Relaxed structures from a DFT study of O on C's site at the coherent twin boundary on (111) in SiC (F-43m)

They can include metastable forms and reference structures, such as a clean host or a free molecule. Learned potentials proposed many of the starting structures, and made any amorphous part.

A guest at one site (C167OSi168), relaxed in r2SCAN:
336
Lattice="9.2414 -5.3355 0 0 10.671 0 0 0 35.2273" pbc="T T T"
C 4.622 -2.66 1.879
C 7.702 -2.66 1.878
C 0 0.008 1.879
C 3.081 0.008 1.879
C 6.161 0.008 1.878
C 1.541 2.676 1.878
C 4.621 2.676 1.878
C 7.701 2.675 1.879
C 0 5.344 1.878
C 3.081 5.344 1.878
C 6.162 5.343 1.878
C 1.541 8.011 1.879
Si 6.162 -3.549 2.505
Si 1.541 -0.881 2.505
Si 4.621 -0.881 2.506
Si 7.701 -0.881 2.504
Si 0 1.787 2.504
Si 3.081 1.787 2.504
Si 6.16 1.786 2.505
Si 1.541 4.455 2.504
Si 4.621 4.455 2.504
Si 7.702 4.454 2.506
Si 0 7.123 2.506
Si 3.081 7.123 2.506
C 6.163 -3.547 4.395
C 1.541 -0.879 4.395
C 4.621 -0.879 4.395
C 7.701 -0.879 4.392
C 0 1.789 4.393
C 3.081 1.789 4.393
C 6.159 1.788 4.395
C 1.541 4.457 4.393
C 4.622 4.457 4.392
C 7.702 4.456 4.395
C 0 7.125 4.396
C 3.081 7.125 4.395
Si 7.703 -4.437 5.022
Si 3.081 -1.767 5.023
Si 6.162 -1.768 5.02
Si 1.541 0.9 5.016
Si 4.619 0.899 5.022
Si 7.7 0.9 5.019
Si 0 3.569 5.017
Si 3.082 3.569 5.018
Si 6.161 3.567 5.02
Si 1.541 6.237 5.021
Si 4.622 6.235 5.018
Si 0.001 8.904 5.023
C 7.705 -4.436 6.914
C 3.08 -1.764 6.916
C 6.162 -1.767 6.907
C 9.24 -1.764 6.905
C 1.541 0.905 6.907
C 4.617 0.9 6.914
C 7.699 0.901 6.905
C 3.083 3.571 6.905
C 6.161 3.569 6.907
C 1.541 6.238 6.908
C 4.624 6.237 6.905
C 0.001 8.908 6.915
Si 4.623 -2.658 7.541
Si 7.701 -2.655 7.541
Si 0.006 0.016 7.544
Si 3.075 0.015 7.544
Si 6.161 0.011 7.541
Si 9.239 0.015 7.537
Si 1.541 2.688 7.529
Si 4.622 2.681 7.541
Si 7.7 2.678 7.541
Si 6.162 5.347 7.541
Si 3.084 5.351 7.537
Si 1.541 8.014 7.546
C 4.621 -2.657 9.43
C 7.701 -2.656 9.433
C 6.157 0.011 9.433
C 9.237 0.015 9.427
C 1.541 2.694 9.426
C 4.622 2.68 9.433
C 7.702 2.678 9.43
C 6.165 5.346 9.433
C 3.086 5.351 9.427
C 1.541 8.015 9.438
C 0.018 0.024 9.461
C 3.064 0.024 9.461
Si 1.541 0.936 10.006
Si 7.7 -4.435 10.059
Si 3.084 -1.772 10.062
Si 6.156 -1.768 10.063
Si 9.236 -1.755 10.053
Si 4.623 0.901 10.058
Si 7.699 0.9 10.066
Si 3.087 3.581 10.053
Si 6.167 3.568 10.063
Si 9.239 3.564 10.062
Si 1.541 6.228 10.06
Si 4.624 6.236 10.066
O 1.541 1.16 11.838
C 7.733 -4.447 11.94
C 3.128 -1.8 11.925
C 6.162 -1.78 11.945
C 4.589 0.889 11.94
C 7.691 0.881 11.948
C 9.196 3.537 11.926
C 0.001 3.57 11.937
C 3.081 3.569 11.938
C 6.161 3.555 11.945
C 1.54 6.209 11.934
C 4.632 6.216 11.948
Si 6.167 -3.556 12.581
Si 9.19 -3.496 12.582
Si 4.624 -0.892 12.574
Si 7.691 -0.889 12.579
Si 3.129 1.838 12.581
Si 6.156 1.78 12.58
Si 4.632 4.447 12.579
Si 7.699 4.444 12.573
Si 1.541 4.454 12.573
Si 0.014 7.104 12.593
Si 3.066 7.104 12.593
Si 1.542 9.297 12.749
C 0.02 1.764 14.432
C 3.061 1.764 14.431
C 4.617 -0.897 14.458
C 7.701 -0.901 14.459
C 6.156 1.768 14.458
C 9.226 1.758 14.474
C 1.541 4.44 14.459
C 4.622 4.434 14.459
C 7.705 4.439 14.458
C 3.096 7.094 14.473
C 6.166 7.104 14.458
C 1.54 9.778 14.518
Si 7.702 -2.677 15.075
Si 3.077 -0.007 15.094
Si 6.162 -0.009 15.09
Si 9.235 -0.01 15.098
Si 1.54 2.662 15.09
Si 4.621 2.658 15.076
Si 7.698 2.653 15.094
Si 3.088 5.325 15.098
Si 6.16 5.327 15.09
Si 1.54 7.973 15.077
Si 4.624 7.988 15.094
Si 0.003 10.664 15.095
C 7.707 -2.682 16.966
C 3.083 -0.009 16.974
C 6.162 -0.01 16.973
C 1.541 2.655 16.969
C 4.615 2.653 16.966
C 7.699 2.659 16.976
C 0.001 5.321 16.979
C 3.08 5.321 16.98
C 6.16 5.325 16.973
C 9.239 5.326 16.975
C 1.541 7.982 16.98
C 4.624 7.995 16.976
Si 6.162 -1.789 17.6
Si 1.541 0.877 17.596
Si 4.622 0.876 17.603
Si 7.703 0.88 17.601
Si 0.002 3.546 17.603
Si 3.079 3.546 17.603
Si 6.16 3.547 17.6
Si 1.541 6.21 17.61
Si 4.62 6.215 17.6
Si 7.701 6.211 17.603
Si 0.001 8.879 17.601
Si 3.08 8.879 17.601
C 6.164 -1.788 19.488
C 1.541 0.879 19.487
C 4.622 0.88 19.489
C 7.702 0.88 19.49
C 0.001 3.545 19.489
C 3.081 3.545 19.489
C 6.159 3.547 19.488
C 1.541 6.212 19.495
C 4.621 6.216 19.489
C 7.701 6.216 19.489
C 0 8.883 19.489
C 3.081 8.883 19.489
Si 4.621 -0.899 20.114
Si 7.702 -0.899 20.117
Si 0 1.768 20.117
Si 3.081 1.768 20.117
Si 6.161 1.77 20.117
Si 1.541 4.435 20.118
Si 4.62 4.437 20.117
Si 7.701 4.437 20.114
Si 0.001 7.105 20.118
Si 3.08 7.105 20.118
Si 6.161 7.105 20.117
Si 1.541 9.772 20.116
C 4.622 -0.897 22.004
C 7.702 -0.897 22.005
C 0 1.77 22.005
C 3.081 1.77 22.005
C 6.161 1.771 22.005
C 1.541 4.437 22.007
C 4.62 4.439 22.005
C 7.701 4.439 22.004
C 0 7.107 22.006
C 3.081 7.107 22.006
C 6.161 7.107 22.005
C 1.541 9.774 22.005
Si 7.702 -2.675 22.631
Si 3.081 -0.008 22.631
Si 6.162 -0.007 22.631
Si 1.541 2.66 22.632
Si 4.621 2.66 22.631
Si 7.701 2.661 22.632
Si 0.001 5.328 22.632
Si 3.081 5.328 22.632
Si 6.161 5.328 22.631
Si 1.541 7.996 22.631
Si 4.621 7.996 22.632
Si 0 10.663 22.631
C 7.702 -2.673 24.52
C 3.081 -0.005 24.52
C 6.161 -0.005 24.52
C 1.541 2.662 24.52
C 4.621 2.663 24.52
C 7.701 2.663 24.52
C 0 5.33 24.52
C 3.081 5.33 24.52
C 6.161 5.33 24.52
C 1.541 7.998 24.52
C 4.621 7.998 24.52
C 0 10.666 24.52
Si 6.161 -1.783 25.151
Si 1.541 0.884 25.151
Si 4.621 0.884 25.151
Si 7.702 0.885 25.151
Si 0 3.552 25.151
Si 3.081 3.552 25.151
Si 6.161 3.552 25.151
Si 1.541 6.22 25.151
Si 4.621 6.22 25.151
Si 7.701 6.22 25.151
Si 0 8.888 25.151
Si 3.081 8.888 25.151
C 6.161 -1.781 27.045
C 1.541 0.887 27.045
C 4.621 0.887 27.045
C 7.701 0.887 27.045
C 0 3.555 27.045
C 3.081 3.555 27.045
C 6.161 3.555 27.045
C 1.541 6.222 27.045
C 4.621 6.222 27.045
C 7.701 6.222 27.045
C 0 8.89 27.045
C 3.081 8.89 27.045
Si 7.702 -2.67 27.67
Si 3.081 -0.002 27.67
Si 6.161 -0.002 27.67
Si 1.541 2.666 27.67
Si 4.621 2.666 27.67
Si 7.701 2.666 27.67
Si 0 5.333 27.67
Si 3.081 5.333 27.67
Si 6.161 5.333 27.67
Si 1.541 8.001 27.67
Si 4.621 8.001 27.67
Si 0 10.669 27.67
C 4.621 -2.668 29.558
C 7.702 -2.668 29.559
C 0 0 29.559
C 3.081 0 29.559
C 6.161 0 29.558
C 1.541 2.668 29.558
C 4.621 2.668 29.559
C 7.701 2.668 29.559
C 0 5.336 29.559
C 3.081 5.336 29.559
C 6.161 5.336 29.558
C 1.541 8.003 29.559
Si 6.161 -3.556 30.185
Si 1.541 -0.889 30.186
Si 4.621 -0.889 30.185
Si 7.702 -0.889 30.185
Si 0 1.779 30.185
Si 3.081 1.779 30.185
Si 6.161 1.779 30.185
Si 1.541 4.447 30.185
Si 4.621 4.447 30.185
Si 7.702 4.447 30.185
Si 0 7.115 30.185
Si 3.081 7.115 30.185
C 6.161 -3.554 32.074
C 1.541 -0.887 32.075
C 4.621 -0.887 32.074
C 7.701 -0.886 32.074
C 0 1.781 32.074
C 3.081 1.781 32.074
C 6.161 1.781 32.074
C 1.541 4.449 32.074
C 4.621 4.449 32.074
C 7.702 4.449 32.074
C 0 7.117 32.075
C 3.081 7.117 32.075
Si 7.702 -4.443 32.701
Si 3.081 -1.775 32.701
Si 6.161 -1.775 32.701
Si 1.541 0.892 32.701
Si 4.621 0.892 32.701
Si 7.701 0.892 32.701
Si 0 3.56 32.701
Si 3.081 3.56 32.701
Si 6.161 3.56 32.701
Si 1.541 6.228 32.701
Si 4.621 6.228 32.701
Si 0 8.896 32.701
C 7.702 -4.441 34.59
C 3.081 -1.773 34.59
C 6.161 -1.773 34.59
C 1.541 0.894 34.59
C 4.621 0.894 34.59
C 7.701 0.895 34.59
C 0 3.562 34.59
C 3.081 3.562 34.59
C 6.161 3.562 34.59
C 1.541 6.23 34.59
C 4.621 6.23 34.59
C 0 8.898 34.59
Si 4.621 -2.662 35.217
Si 7.702 -2.662 35.216
Si 0 0.006 35.217
Si 3.081 0.006 35.217
Si 6.161 0.006 35.217
Si 1.541 2.674 35.216
Si 4.621 2.673 35.216
Si 7.701 2.673 35.217
Si 0 5.341 35.217
Si 3.081 5.341 35.217
Si 6.162 5.341 35.217
Si 1.541 8.009 35.217

A guest at one site (C167OSi168), relaxed in r2SCAN:
336
Lattice="9.2414 -5.3355 0 0 10.671 0 0 0 35.2273" pbc="T T T"
C 7.696 -2.671 1.88
C 3.076 -0.003 1.881
C 6.156 -0.003 1.882
C 9.237 -0.003 1.881
C 1.536 2.665 1.881
C 4.616 2.665 1.881
C 7.696 2.664 1.881
C 3.075 5.333 1.882
C 6.155 5.332 1.881
C 9.236 5.332 1.881
C 1.535 8 1.88
C 4.616 8.001 1.881
Si 9.236 -3.56 2.507
Si 4.615 -0.892 2.508
Si 7.697 -0.893 2.508
Si 3.075 1.775 2.508
Si 6.155 1.775 2.508
Si 9.236 1.775 2.506
Si 1.535 4.443 2.508
Si 4.615 4.443 2.508
Si 7.695 4.443 2.507
Si 3.075 7.112 2.508
Si 6.155 7.111 2.506
Si 1.535 9.779 2.507
C 9.234 -3.561 4.396
C 4.614 -0.893 4.398
C 7.696 -0.895 4.397
C 3.073 1.774 4.398
C 6.153 1.773 4.398
C 9.235 1.774 4.395
C 1.534 4.442 4.398
C 4.612 4.442 4.398
C 7.693 4.442 4.396
C 3.073 7.112 4.397
C 6.154 7.11 4.395
C 1.533 9.777 4.396
Si 6.154 -1.783 5.023
Si 9.236 -1.784 5.025
Si 1.532 0.885 5.019
Si 4.612 0.884 5.026
Si 7.695 0.884 5.021
Si 3.072 3.552 5.026
Si 6.153 3.552 5.023
Si 9.234 3.551 5.02
Si 1.533 6.221 5.023
Si 4.613 6.222 5.021
Si 7.692 6.221 5.02
Si 3.073 8.89 5.025
C 6.153 -1.784 6.91
C 9.236 -1.786 6.917
C 1.528 0.882 6.91
C 4.609 0.883 6.918
C 7.694 0.882 6.907
C 3.07 3.55 6.918
C 9.232 3.549 6.908
C 6.151 3.551 6.911
C 1.532 6.22 6.91
C 4.611 6.222 6.907
C 7.69 6.22 6.908
C 3.071 8.891 6.917
Si 7.691 -2.673 7.543
Si 3.066 -0.002 7.547
Si 6.155 -0.006 7.543
Si 9.234 -0.005 7.544
Si 1.531 2.656 7.547
Si 4.613 2.663 7.549
Si 7.691 2.659 7.54
Si 3.073 5.333 7.543
Si 6.148 5.331 7.54
Si 9.225 5.326 7.531
Si 1.531 7.997 7.543
Si 4.613 7.999 7.544
C 7.692 -2.672 9.435
C 6.154 -0.004 9.432
C 9.236 -0.008 9.436
C 4.612 2.663 9.441
C 7.692 2.657 9.43
C 3.073 5.331 9.432
C 6.147 5.333 9.43
C 9.22 5.323 9.429
C 1.532 7.997 9.435
C 4.611 8.002 9.436
C 3.053 0.004 9.463
C 1.53 2.642 9.463
Si 1.501 0.866 10.009
Si 6.15 -1.778 10.066
Si 9.232 -1.782 10.061
Si 4.618 0.884 10.065
Si 7.695 0.882 10.069
Si 9.227 3.54 10.055
Si 3.074 3.558 10.065
Si 6.159 3.556 10.062
Si 1.536 6.215 10.066
Si 4.612 6.222 10.069
Si 7.679 6.22 10.055
Si 3.073 8.886 10.061
O 1.306 0.754 11.84
C 3.067 -1.75 11.943
C 6.165 -1.778 11.948
C 4.663 0.859 11.927
C 0.018 3.531 11.943
C 3.076 3.609 11.927
C 6.178 3.567 11.935
C 9.232 3.552 11.94
C 1.543 6.227 11.948
C 7.692 6.219 11.94
C 7.716 0.883 11.951
C 4.623 6.24 11.951
Si 6.156 -3.547 12.582
Si 9.168 -3.543 12.582
Si 4.626 -0.889 12.576
Si 7.704 -0.894 12.584
Si 6.162 1.798 12.596
Si 4.638 4.437 12.596
Si 7.697 4.443 12.577
Si 1.543 4.451 12.576
Si 0.006 7.104 12.582
Si 3.078 7.119 12.584
Si 1.516 9.711 12.582
Si 3.516 2.03 12.76
C 1.545 -0.863 14.433
C 0.025 1.769 14.433
C 6.173 -3.549 14.461
C 4.628 -0.881 14.46
C 7.714 -0.888 14.461
C 3.084 1.78 14.523
C 6.189 1.775 14.477
C 1.551 4.448 14.46
C 7.708 4.45 14.462
C 4.632 4.473 14.477
C 0.013 7.12 14.461
C 3.088 7.125 14.461
Si 4.631 -2.663 15.093
Si 7.712 -2.662 15.078
Si 0.006 0.003 15.092
Si 3.087 0.007 15.097
Si 6.178 0.005 15.097
Si 1.55 2.67 15.097
Si 4.649 2.684 15.078
Si 7.716 2.666 15.101
Si 0.009 5.342 15.093
Si 3.094 5.347 15.097
Si 6.167 5.348 15.101
Si 1.551 8.009 15.078
C 4.632 -2.663 16.976
C 7.719 -2.665 16.968
C 0.013 0.007 16.972
C 3.092 0.003 16.977
C 6.172 0.003 16.979
C 1.549 2.676 16.977
C 4.641 2.68 16.983
C 7.715 2.677 16.983
C 0.01 5.343 16.976
C 3.088 5.343 16.979
C 6.176 5.343 16.983
C 1.552 8.017 16.968
Si 7.714 -4.441 17.606
Si 3.095 -1.771 17.606
Si 6.172 -1.774 17.603
Si 1.553 0.897 17.599
Si 4.634 0.898 17.603
Si 7.711 0.896 17.603
Si 0.014 3.566 17.606
Si 3.095 3.564 17.603
Si 6.176 3.565 17.613
Si 1.55 6.232 17.603
Si 4.632 6.229 17.603
Si 0.011 8.901 17.606
C 7.714 -4.44 19.492
C 3.091 -1.774 19.492
C 6.173 -1.775 19.49
C 1.551 0.895 19.49
C 4.631 0.895 19.492
C 7.711 0.895 19.492
C 0.009 3.563 19.492
C 3.09 3.563 19.492
C 6.174 3.565 19.498
C 1.55 6.233 19.49
C 4.631 6.23 19.492
C 0.012 8.9 19.492
Si 6.172 -3.552 20.119
Si 1.551 -0.883 20.12
Si 4.632 -0.884 20.116
Si 7.711 -0.884 20.12
Si 0.011 1.785 20.12
Si 3.092 1.785 20.119
Si 6.17 1.785 20.12
Si 1.551 4.453 20.116
Si 4.631 4.451 20.12
Si 7.713 4.453 20.121
Si 0.01 7.121 20.119
Si 3.09 7.12 20.12
C 6.17 -3.553 22.008
C 1.549 -0.884 22.008
C 4.63 -0.885 22.007
C 7.709 -0.884 22.008
C 0.009 1.784 22.008
C 3.089 1.783 22.007
C 6.17 1.783 22.009
C 1.548 4.452 22.007
C 4.629 4.451 22.009
C 7.711 4.452 22.009
C 0.008 7.119 22.008
C 3.089 7.119 22.008
Si 4.629 -2.664 22.634
Si 7.71 -2.663 22.634
Si 0.009 0.005 22.635
Si 3.089 0.005 22.634
Si 6.169 0.004 22.634
Si 1.549 2.673 22.634
Si 4.629 2.672 22.634
Si 7.709 2.673 22.635
Si 0.008 5.34 22.634
Si 3.089 5.34 22.634
Si 6.169 5.34 22.635
Si 1.549 8.008 22.634
C 4.627 -2.664 24.522
C 7.708 -2.664 24.522
C 0.007 0.004 24.523
C 3.087 0.004 24.522
C 6.167 0.003 24.523
C 1.547 2.672 24.522
C 4.627 2.671 24.523
C 7.708 2.671 24.523
C 0.006 5.339 24.522
C 3.087 5.339 24.523
C 6.168 5.339 24.523
C 1.547 8.007 24.522
Si 7.707 -4.443 25.154
Si 3.087 -1.775 25.153
Si 6.167 -1.775 25.154
Si 1.547 0.893 25.154
Si 4.627 0.893 25.154
Si 7.707 0.893 25.154
Si 0.006 3.56 25.153
Si 3.087 3.56 25.154
Si 6.167 3.56 25.154
Si 1.546 6.228 25.154
Si 4.627 6.228 25.154
Si 0.006 8.896 25.154
C 7.705 -4.444 27.048
C 3.085 -1.776 27.048
C 6.165 -1.776 27.048
C 1.545 0.892 27.048
C 4.625 0.891 27.048
C 7.705 0.891 27.048
C 0.004 3.559 27.048
C 3.085 3.559 27.048
C 6.165 3.559 27.048
C 1.544 6.227 27.048
C 4.625 6.227 27.048
C 0.004 8.895 27.048
Si 4.624 -2.666 27.672
Si 7.705 -2.666 27.672
Si 0.004 0.002 27.672
Si 3.084 0.002 27.672
Si 6.165 0.002 27.672
Si 1.544 2.67 27.672
Si 4.624 2.67 27.673
Si 7.705 2.67 27.672
Si 0.004 5.338 27.672
Si 3.084 5.338 27.672
Si 6.165 5.338 27.672
Si 1.544 8.005 27.672
C 4.623 -2.667 29.561
C 7.703 -2.667 29.561
C 0.002 0.001 29.561
C 3.082 0.001 29.561
C 6.163 0.001 29.561
C 1.542 2.669 29.561
C 4.623 2.669 29.561
C 7.703 2.669 29.561
C 0.002 5.336 29.561
C 3.082 5.336 29.561
C 6.163 5.336 29.561
C 1.542 8.004 29.561
Si 6.162 -3.556 30.188
Si 1.542 -0.889 30.188
Si 4.622 -0.889 30.188
Si 7.703 -0.889 30.188
Si 0.001 1.779 30.188
Si 3.082 1.779 30.188
Si 6.162 1.779 30.188
Si 1.542 4.447 30.188
Si 4.622 4.447 30.188
Si 7.703 4.447 30.188
Si 0.001 7.115 30.188
Si 3.082 7.115 30.188
C 6.16 -3.557 32.077
C 1.54 -0.89 32.077
C 4.62 -0.89 32.077
C 7.701 -0.89 32.077
C 0 1.778 32.077
C 3.08 1.778 32.077
C 6.161 1.778 32.077
C 1.54 4.446 32.077
C 4.62 4.446 32.077
C 7.701 4.446 32.077
C 0 7.114 32.077
C 3.08 7.114 32.077
Si 3.08 -1.779 32.703
Si 6.16 -1.779 32.703
Si 1.539 0.889 32.704
Si 4.62 0.889 32.704
Si 7.7 0.889 32.704
Si -0.001 3.556 32.703
Si 3.08 3.556 32.704
Si 6.16 3.556 32.704
Si 1.54 6.224 32.703
Si 4.62 6.224 32.704
Si 7.7 6.224 32.703
Si -0.001 8.892 32.703
C 6.158 -1.78 34.593
C 9.239 -1.78 34.592
C 1.538 0.888 34.593
C 4.618 0.888 34.593
C 7.699 0.887 34.593
C 3.078 3.555 34.593
C 6.158 3.555 34.593
C 9.239 3.555 34.593
C 1.538 6.223 34.593
C 4.618 6.223 34.593
C 7.698 6.223 34.593
C 3.078 8.891 34.592
Si 7.698 -2.67 35.219
Si 3.078 -0.002 35.219
Si 6.158 -0.002 35.22
Si 9.239 -0.002 35.219
Si 1.537 2.666 35.219
Si 4.618 2.666 35.219
Si 7.698 2.666 35.219
Si 3.077 5.334 35.22
Si 6.158 5.333 35.219
Si 9.238 5.334 35.219
Si 1.537 8.001 35.219
Si 4.618 8.002 35.219
